Relaxed structures: Pm-3m BaZrO3(110) on Pbam Bi2Al4O9(100)

2 cells of BaZrO3(110) on 1 of Bi2Al4O9(100), with [1-10] along [001]; the film is strained by −3.4% and −4.3% in the plane and +2.8% along its normal. The learned potential PET-MAD placed the film on the substrate, for up to three pairs of terminations. DFT then relaxed up to 6 Å on each side of the interface, with the rest of the substrate held and the rest of the film rigid, and the same atoms of each slab alone.

The interface (20 Al, 14 Ba, 10 Bi, 87 O and 14 Zr atoms), relaxed in r2SCAN+rVV10:
145
Lattice="5.6766 0 0 0 8.1016 0 0 0 57.6" pbc="T T F"
Bi 0.001 1.064 7.235
O 0.001 7.503 8.448
O 1.371 1.789 8.559
O 4.304 1.779 8.563
O 2.837 7.452 8.649
Al 2.838 2.262 9.332
Al 1.436 7.83 9.613
Al 4.241 7.832 9.609
O 2.837 3.84 9.953
O 5.676 0.478 10.686
O 2.834 0.953 10.653
O 1.448 6.399 10.755
O 4.227 6.402 10.755
Al 2.839 5.299 10.878
Bi 0 2.693 11.004
Bi 5.676 6.749 12.279
Al 2.837 1.318 12.424
O 0 4.592 12.467
O 2.838 4.758 12.547
O 1.407 2.356 12.603
O 4.268 2.356 12.6
O 2.838 0 13.568
Al 1.477 4.051 13.568
Al 4.199 4.051 13.568
O 1.421 5.721 14.542
O 4.256 5.721 14.542
O 2.838 3.345 14.625
O 0 3.496 14.669
Al 2.838 6.788 14.712
Bi 0 1.337 14.852
Bi 0 5.388 16.131
Al 2.838 2.737 16.271
O 0 7.547 16.314
O 1.421 1.67 16.442
O 4.256 1.67 16.442
O 2.838 7.396 16.358
Al 1.477 0 17.416
Al 4.199 0 17.416
O 2.838 4.051 17.416
O 1.421 6.432 18.389
O 4.256 6.432 18.389
O 0 0.554 18.517
O 2.838 0.706 18.473
Al 2.838 5.364 18.56
Bi 0 2.713 18.7
Bi 0 6.764 19.979
Al 2.838 1.313 20.119
O 0 4.605 20.162
O 2.838 4.757 20.206
O 1.421 2.381 20.289
O 4.256 2.381 20.289
O 2.838 0 21.263
Al 1.477 4.051 21.263
Al 4.199 4.051 21.263
O 1.387 5.742 22.192
O 4.248 5.737 22.246
O 2.837 3.373 22.326
O 5.672 3.506 22.371
Al 2.813 6.777 22.375
Bi 5.662 1.34 22.568
Bi 5.674 5.436 23.817
Al 2.827 2.738 23.961
O 1.437 1.649 24.096
O 4.222 1.655 24.099
O 2.731 7.131 24.128
O 5.662 7.606 24.074
O 2.726 4.102 25.078
Al 1.436 0.117 25.196
Al 4.285 0.193 25.288
Al 2.827 5.791 25.423
O 4.311 6.427 25.999
O 2.828 0.759 26.163
O 1.424 6.458 26.184
O 0.04 0.623 26.366
Ba 1.473 2.455 27.564
Bi 0.033 6.857 27.715
O 0.926 4.937 28.94
O 1.063 0.347 29.117
O 5.036 2.632 30.023
O 4.91 6.7 30.34
Zr 5.362 4.579 30.503
Zr 5.342 0.703 30.567
Ba 2.381 6.681 30.609
O 3.824 0.603 31.992
O 0.941 4.68 31.994
O 3.863 4.668 31.996
O 0.89 0.602 32.072
Zr 2.433 0.643 33.498
Zr 2.444 4.631 33.478
O 2.36 6.686 33.494
Ba 5.248 2.647 33.616
Ba 5.24 6.682 33.571
O 2.362 2.64 33.692
O 0.983 0.612 35.036
O 3.821 0.612 35.036
O 0.983 4.663 35.036
O 3.821 4.663 35.036
Zr 5.24 0.612 36.56
Ba 2.402 2.638 36.56
O 5.24 2.638 36.56
Zr 5.24 4.663 36.56
Ba 2.402 6.689 36.56
O 5.24 6.689 36.56
O 0.983 0.612 38.084
O 3.821 0.612 38.084
O 0.983 4.663 38.084
O 3.821 4.663 38.084
Zr 2.402 0.612 39.608
O 2.402 2.638 39.608
Ba 5.24 2.638 39.608
Zr 2.402 4.663 39.608
O 2.402 6.689 39.608
Ba 5.24 6.689 39.608
O 0.983 0.612 41.132
O 3.821 0.612 41.132
O 0.983 4.663 41.132
O 3.821 4.663 41.132
Zr 5.24 0.612 42.656
Ba 2.402 2.638 42.656
O 5.24 2.638 42.656
Zr 5.24 4.663 42.656
Ba 2.402 6.689 42.656
O 5.24 6.689 42.656
O 0.983 0.612 44.18
O 3.821 0.612 44.18
O 0.983 4.663 44.18
O 3.821 4.663 44.18
Zr 2.438 0.614 45.719
O 2.359 2.64 45.723
Ba 5.247 2.639 45.66
Zr 2.438 4.665 45.719
O 2.359 6.69 45.723
Ba 5.247 6.69 45.66
O 0.851 0.611 47.12
O 0.851 4.662 47.12
O 3.786 0.614 47.28
O 3.786 4.665 47.28
Ba 2.444 2.641 48.728
Ba 2.444 6.692 48.728
Zr 5.443 0.615 48.782
Zr 5.443 4.666 48.782
O 5.021 2.641 49.023
O 5.021 6.692 49.023
O 1.377 0.615 49.83
O 1.377 4.665 49.83

The strained slab of Pm-3m BaZrO3(110) alone (14 Ba, 42 O and 14 Zr atoms), relaxed in r2SCAN+rVV10:
70
Lattice="5.6766 0 0 0 8.1016 0 0 0 33.6" pbc="T T F"
O 0.758 0.818 6.58
O 0.758 4.868 6.58
O 4.409 2.843 7.385
O 4.409 6.894 7.385
Zr 4.826 0.817 7.627
Zr 4.826 4.868 7.627
Ba 1.834 2.843 7.663
Ba 1.834 6.894 7.663
O 3.188 0.817 9.131
O 3.188 4.868 9.131
O 0.251 0.817 9.287
O 0.251 4.868 9.287
Zr 1.831 0.817 10.687
O 1.763 2.842 10.693
Ba 4.64 2.842 10.741
Zr 1.831 4.868 10.687
O 1.763 6.893 10.693
Ba 4.64 6.893 10.741
O 0.379 0.816 12.228
O 3.217 0.816 12.228
O 0.379 4.867 12.228
O 3.217 4.867 12.228
Zr 4.636 0.816 13.752
Ba 1.798 2.842 13.752
O 4.636 2.842 13.752
Zr 4.636 4.867 13.752
Ba 1.798 6.892 13.752
O 4.636 6.892 13.752
O 0.379 0.816 15.276
O 3.217 0.816 15.276
O 0.379 4.867 15.276
O 3.217 4.867 15.276
Zr 1.798 0.816 16.8
O 1.798 2.842 16.8
Ba 4.636 2.842 16.8
Zr 1.798 4.867 16.8
O 1.798 6.892 16.8
Ba 4.636 6.892 16.8
O 0.379 0.816 18.324
O 3.217 0.816 18.324
O 0.379 4.867 18.324
O 3.217 4.867 18.324
Zr 4.636 0.816 19.848
Ba 1.798 2.842 19.848
O 4.636 2.842 19.848
Zr 4.636 4.867 19.848
Ba 1.798 6.892 19.848
O 4.636 6.892 19.848
O 0.379 0.816 21.372
O 3.217 0.816 21.372
O 0.379 4.867 21.372
O 3.217 4.867 21.372
Zr 1.835 0.818 22.911
O 1.755 2.844 22.915
Ba 4.644 2.843 22.852
Zr 1.835 4.869 22.911
O 1.755 6.894 22.915
Ba 4.644 6.894 22.852
O 0.247 0.815 24.312
O 0.247 4.865 24.312
O 3.182 0.818 24.472
O 3.182 4.869 24.472
Ba 1.841 2.845 25.92
Ba 1.841 6.896 25.92
Zr 4.84 0.819 25.975
Zr 4.84 4.87 25.975
O 4.418 2.845 26.215
O 4.418 6.896 26.215
O 0.773 0.818 27.023
O 0.773 4.869 27.023
